Relaxed point defects in Sc4HfN5 (I4/mmm)

Each is one defect in a periodic cell, named by the atoms that it adds and removes. Nearby atoms may have rearranged, and its site needn't be the most stable one. Unless it was free, the lattice is the bulk crystal's, which may come from another functional.

One N vacancy (Hf9N44Sc36), relaxed in r2SCAN:
89
Lattice="9.5475 0 0 -4.7737 -4.7737 11.2444 0 -19.095 22.4889" pbc="T T T"
Hf 0 0 0.002
Sc 1.598 -1.598 2.293
Sc 4.774 -1.59 2.307
Sc 7.95 -1.598 2.293
Sc 0 -3.176 4.519
Sc 3.19 -3.19 4.5
Sc 6.358 -3.19 4.5
Sc 1.592 -4.774 6.729
Sc 4.774 -4.774 6.735
Sc 7.956 -4.774 6.729
N 0 -3.172 6.749
N 3.177 -3.177 6.75
N 6.371 -3.177 6.75
Sc 0 -6.373 8.935
Sc 3.187 -6.36 8.957
Sc 6.36 -6.36 8.957
N -1.591 -4.774 9.03
N 1.591 -4.774 9.03
N 4.774 -4.774 9.022
N 3.183 -9.547 11.245
N 6.365 -9.547 11.245
Hf 4.774 -7.958 11.244
N -3.183 -6.364 11.247
N 0 -6.365 11.245
N 3.183 -6.364 11.247
Hf -1.59 -4.774 11.244
Hf 1.59 -4.774 11.244
Hf -1.595 -7.952 11.25
Hf 1.595 -7.952 11.25
N 1.592 -11.139 13.467
N 4.774 -11.139 13.459
N 7.956 -11.139 13.467
Sc 0 -9.547 13.532
N -1.592 -7.956 13.467
N 1.592 -7.956 13.467
N 4.774 -7.956 13.459
Sc 3.184 -9.547 13.552
Sc 6.363 -9.547 13.552
N 0 -12.729 15.74
Sc -1.584 -11.131 15.745
Sc 1.584 -11.131 15.745
N -3.182 -9.547 15.74
N 0 -9.547 15.745
N 3.182 -9.547 15.74
N 3.19 -12.737 15.751
N 6.358 -12.737 15.751
Sc 4.774 -11.145 15.763
N 1.602 -14.321 17.993
N 7.946 -14.321 17.993
Sc 0 -12.73 17.974
Sc 3.122 -12.669 17.974
Sc 6.426 -12.669 17.974
N -1.597 -11.145 17.994
N 1.597 -11.145 17.994
N 4.774 -11.149 17.993
Sc -1.599 -14.321 20.18
Sc 1.599 -14.321 20.18
N 0 -15.913 20.275
N 3.187 -15.908 20.264
N 6.361 -15.908 20.264
Sc 4.774 -14.321 20.274
N -3.187 -12.734 20.264
N 0 -12.73 20.275
N 3.187 -12.734 20.264
N -1.591 -17.504 22.491
N 1.591 -17.504 22.491
N 4.774 -17.504 22.49
Hf -3.179 -15.916 22.495
Hf 0 -15.911 22.488
Hf 3.179 -15.916 22.495
N 4.774 -14.321 22.481
N 0 -19.095 24.727
N 3.182 -19.095 24.703
N 6.365 -19.095 24.703
Sc -1.598 -17.497 24.781
Sc 1.598 -17.497 24.781
Sc 4.774 -17.505 24.796
Sc 0 -19.095 26.907
N -1.584 -20.679 26.995
N 1.584 -20.679 26.995
N 4.774 -20.687 26.984
Sc -3.176 -19.095 27.008
Sc 3.176 -19.095 27.008
Sc -1.652 -20.747 29.219
Sc 1.652 -20.747 29.219
Sc 4.774 -20.687 29.218
Sc -3.187 -22.282 31.446
Sc 0 -22.27 31.424
Sc 3.187 -22.282 31.446
